Relaxed surfaces of TaTi2N3O2 (Cmcm)

Miller indices refer to the conventional cell with roughly a = 3.8 Å, b = 9.9 Å, c = 9.9 Å. A slab's termination, or an adsorbate's site, needn't be the most stable one. Unless it was free, the lattice is the bulk crystal's, which may come from another functional.

A (010) slab (18 N, 12 O, 6 Ta and 12 Ti atoms), relaxed in r2SCAN:
48
Lattice="3.8894 0 0 0 9.9791 0 0 0 28.6722" pbc="T T F"
O 0 6.041 7.49
O 0 8.928 7.49
Ti 0 0.441 8.61
Ti 0 4.549 8.61
Ta 0 7.484 8.738
N 1.945 0.685 8.9
N 1.945 4.305 8.9
N 0 2.495 9.305
N 1.945 7.484 9.464
Ta 1.945 2.495 9.918
N 0 5.706 10.093
N 0 9.262 10.093
Ti 1.945 5.638 10.501
Ti 1.945 9.331 10.501
O 1.945 1.173 11.463
O 1.945 3.816 11.463
O 1.945 6.182 12.337
O 1.945 8.787 12.337
Ti 1.945 0.606 13.309
Ti 1.945 4.383 13.309
N 0 0.713 13.763
N 0 4.277 13.763
Ta 1.945 7.484 13.875
N 1.945 2.495 14.214
N 0 7.484 14.459
Ta 0 2.495 14.797
N 1.945 5.703 14.91
N 1.945 9.266 14.91
Ti 0 5.596 15.363
Ti 0 9.373 15.363
O 0 1.193 16.335
O 0 3.797 16.335
O 0 6.163 17.21
O 0 8.806 17.21
Ti 0 0.648 18.171
Ti 0 4.341 18.171
N 1.945 0.717 18.579
N 1.945 4.273 18.579
Ta 0 7.484 18.755
N 0 2.495 19.208
N 1.945 7.484 19.367
N 0 5.675 19.772
N 0 9.294 19.772
Ta 1.945 2.495 19.935
Ti 1.945 5.43 20.062
Ti 1.945 9.539 20.062
O 1.945 1.052 21.182
O 1.945 3.938 21.182

A (110) slab (18 N, 12 O, 6 Ta and 12 Ti atoms), relaxed in r2SCAN:
48
Lattice="5.249 0 0 0 9.9791 0 0 0 24.3505" pbc="T T F"
N 1.166 5.75 7.467
N 1.166 9.219 7.467
N 1.819 2.495 7.791
Ta 2.003 7.484 8.008
Ti 2.445 0.633 8.171
Ti 2.445 4.357 8.171
O 3.514 6.176 8.377
O 3.514 8.793 8.377
O 4.306 1.166 8.624
O 4.306 3.824 8.624
Ti 5.195 5.595 8.986
Ti 5.195 9.374 8.986
Ta 0.432 2.495 9.213
N 0.859 7.484 9.502
N 1.421 0.691 9.694
N 1.421 4.298 9.694
N 4.833 5.715 11.056
N 4.833 9.253 11.056
N 0.216 2.495 11.278
Ta 0.55 7.484 11.533
Ti 1.024 0.588 11.695
Ti 1.024 4.401 11.695
O 1.956 6.164 12.072
O 1.956 8.805 12.072
O 2.778 1.174 12.279
O 2.778 3.815 12.279
Ti 3.71 5.578 12.656
Ti 3.71 9.391 12.656
Ta 4.184 2.495 12.818
N 4.518 7.484 13.073
N 5.15 0.726 13.294
N 5.15 4.264 13.294
N 3.313 5.681 14.657
N 3.313 9.288 14.657
N 3.875 2.495 14.849
Ta 4.302 7.484 15.138
Ti 4.788 0.605 15.364
Ti 4.788 4.384 15.364
O 0.428 6.156 15.726
O 0.428 8.813 15.726
O 1.22 1.186 15.973
O 1.22 3.803 15.973
Ti 2.289 5.622 16.179
Ti 2.289 9.346 16.179
Ta 2.731 2.495 16.343
N 2.915 7.484 16.559
N 3.568 0.76 16.884
N 3.568 4.229 16.884

A (100) slab (36 N, 24 O, 12 Ta and 24 Ti atoms), relaxed in r2SCAN:
96
Lattice="9.7509 0 0 0 9.9791 0 0 0 24.6235" pbc="T T F"
O 0.388 1.165 7.302
O 0.388 3.825 7.302
O 9.363 6.154 7.302
O 9.363 8.814 7.302
N 2.918 0.776 7.437
N 2.918 4.214 7.437
N 6.833 5.765 7.437
N 6.833 9.203 7.437
N 7.551 2.495 7.473
N 2.199 7.484 7.473
Ti 8.298 0.637 7.573
Ta 1.899 2.495 7.601
Ti 8.298 4.352 7.573
Ti 1.452 5.627 7.573
Ta 7.852 7.484 7.601
Ti 1.452 9.342 7.573
Ti 3.452 0.609 9.279
O 5.32 1.171 9.331
Ta 6.831 2.495 9.316
O 5.32 3.818 9.331
Ti 3.452 4.381 9.279
Ti 6.298 5.598 9.279
O 4.431 6.161 9.331
Ta 2.92 7.484 9.316
O 4.431 8.808 9.331
Ti 6.298 9.37 9.279
N 7.912 0.686 9.383
N 2.412 2.495 9.421
N 7.912 4.304 9.383
N 1.839 5.675 9.383
N 7.339 7.484 9.421
N 1.839 9.293 9.383
N 3.002 0.73 11.338
N 7.423 2.495 11.303
N 3.002 4.26 11.338
N 6.749 5.719 11.338
N 2.328 7.484 11.303
N 6.749 9.249 11.338
Ti 8.321 0.589 11.392
O 0.42 1.175 11.379
Ta 1.927 2.495 11.416
O 0.42 3.815 11.379
Ti 8.321 4.4 11.392
Ti 1.43 5.579 11.392
O 9.331 6.164 11.379
Ta 7.824 7.484 11.416
O 9.331 8.805 11.379
Ti 1.43 9.39 11.392
Ti 3.446 0.589 13.231
O 5.295 1.175 13.244
Ta 6.802 2.495 13.207
O 5.295 3.815 13.244
Ti 3.446 4.4 13.231
Ti 6.305 5.579 13.231
O 4.456 6.164 13.244
Ta 2.949 7.484 13.207
O 4.456 8.805 13.244
Ti 6.305 9.39 13.231
N 7.877 0.73 13.285
N 2.548 2.495 13.32
N 7.877 4.26 13.285
N 1.873 5.719 13.285
N 7.203 7.484 13.32
N 1.873 9.249 13.285
N 3.036 0.686 15.241
N 7.288 2.495 15.203
N 3.036 4.304 15.241
N 6.715 5.675 15.241
N 2.463 7.484 15.203
N 6.715 9.293 15.241
Ti 8.328 0.609 15.345
O 0.444 1.171 15.293
Ta 1.955 2.495 15.308
O 0.444 3.818 15.293
Ti 8.328 4.381 15.345
Ti 1.423 5.598 15.345
O 9.306 6.161 15.293
Ta 7.796 7.484 15.308
O 9.306 8.808 15.293
Ti 1.423 9.37 15.345
Ta 6.774 2.495 17.023
Ta 2.977 7.484 17.023
Ti 3.423 0.637 17.05
Ti 3.423 4.352 17.05
Ti 6.328 5.627 17.05
Ti 6.328 9.342 17.05
N 7.793 0.776 17.187
N 2.676 2.495 17.151
N 7.793 4.214 17.187
N 1.958 5.765 17.187
N 7.075 7.484 17.151
N 1.958 9.203 17.187
O 5.263 1.165 17.322
O 5.263 3.825 17.322
O 4.488 6.154 17.322
O 4.488 8.814 17.322

A (041) slab (30 N, 20 O, 10 Ta and 20 Ti atoms), relaxed in r2SCAN:
80
Lattice="3.8894 0 0 1.9447 20.5452 0 0 0 28.837" pbc="T T F"
O 1.945 17.12 7.658
Ti 1.945 15.668 8.937
Ta 1.945 18.569 8.889
N 3.889 0.018 9.026
O 1.945 9.95 9.214
N 3.889 15.47 9.259
N 3.889 18.678 9.413
Ti 1.945 0.322 9.674
O 1.945 7.165 9.88
Ti 1.945 11.653 9.944
O 1.945 2.095 10.127
N 1.945 13.842 10.109
N 3.889 11.968 10.162
N 1.945 17.045 10.265
Ta 3.889 13.946 10.72
Ti 3.889 17.086 10.668
Ta 1.945 8.846 10.782
Ti 1.945 5.964 11.299
O 1.945 0.056 11.538
N 3.889 9.015 11.484
N 3.889 5.789 11.65
N 1.945 10.893 11.663
O 3.889 15.558 11.946
Ti 1.945 2.118 11.969
Ti 3.889 11.068 12.067
O 3.889 18.083 12.241
N 3.889 2.291 12.474
N 1.945 4.128 12.47
N 1.945 7.429 12.488
O 3.889 13.024 12.542
Ti 3.889 7.483 12.918
Ta 3.889 4.267 13.045
Ta 3.889 19.785 13.366
Ti 3.889 16.589 13.622
N 1.945 1.181 13.942
N 1.945 19.886 13.914
O 3.889 10.944 13.976
N 1.945 16.594 14.034
Ti 3.889 1.415 14.324
O 3.889 5.907 14.261
Ti 3.889 12.907 14.513
O 3.889 8.415 14.576
N 3.889 18.273 14.803
O 3.889 3.378 14.861
N 1.945 13.141 14.895
N 3.889 14.981 14.923
Ti 1.945 18.278 15.215
Ta 1.945 15.082 15.471
Ta 3.889 10.054 15.792
Ti 3.889 6.839 15.919
O 3.889 1.298 16.295
N 1.945 6.893 16.349
N 1.945 10.194 16.367
N 3.889 12.031 16.363
O 1.945 16.784 16.596
Ti 3.889 3.254 16.77
Ti 1.945 12.204 16.868
O 1.945 19.309 16.891
N 1.945 3.429 17.174
N 3.889 8.533 17.187
O 1.945 14.266 17.299
N 3.889 5.307 17.353
Ti 1.945 8.357 17.538
Ta 3.889 0.376 18.117
Ta 1.945 5.476 18.055
Ti 1.945 17.781 18.169
N 3.889 17.822 18.572
N 1.945 0.48 18.728
N 3.889 2.354 18.675
O 1.945 12.227 18.71
Ti 1.945 2.669 18.893
O 1.945 7.157 18.957
Ti 1.945 14 19.163
N 1.945 16.189 19.424
O 1.945 4.372 19.623
N 1.945 19.397 19.578
N 3.889 14.304 19.811
Ta 3.889 16.298 19.948
Ti 3.889 19.199 19.9
O 3.889 17.747 21.179
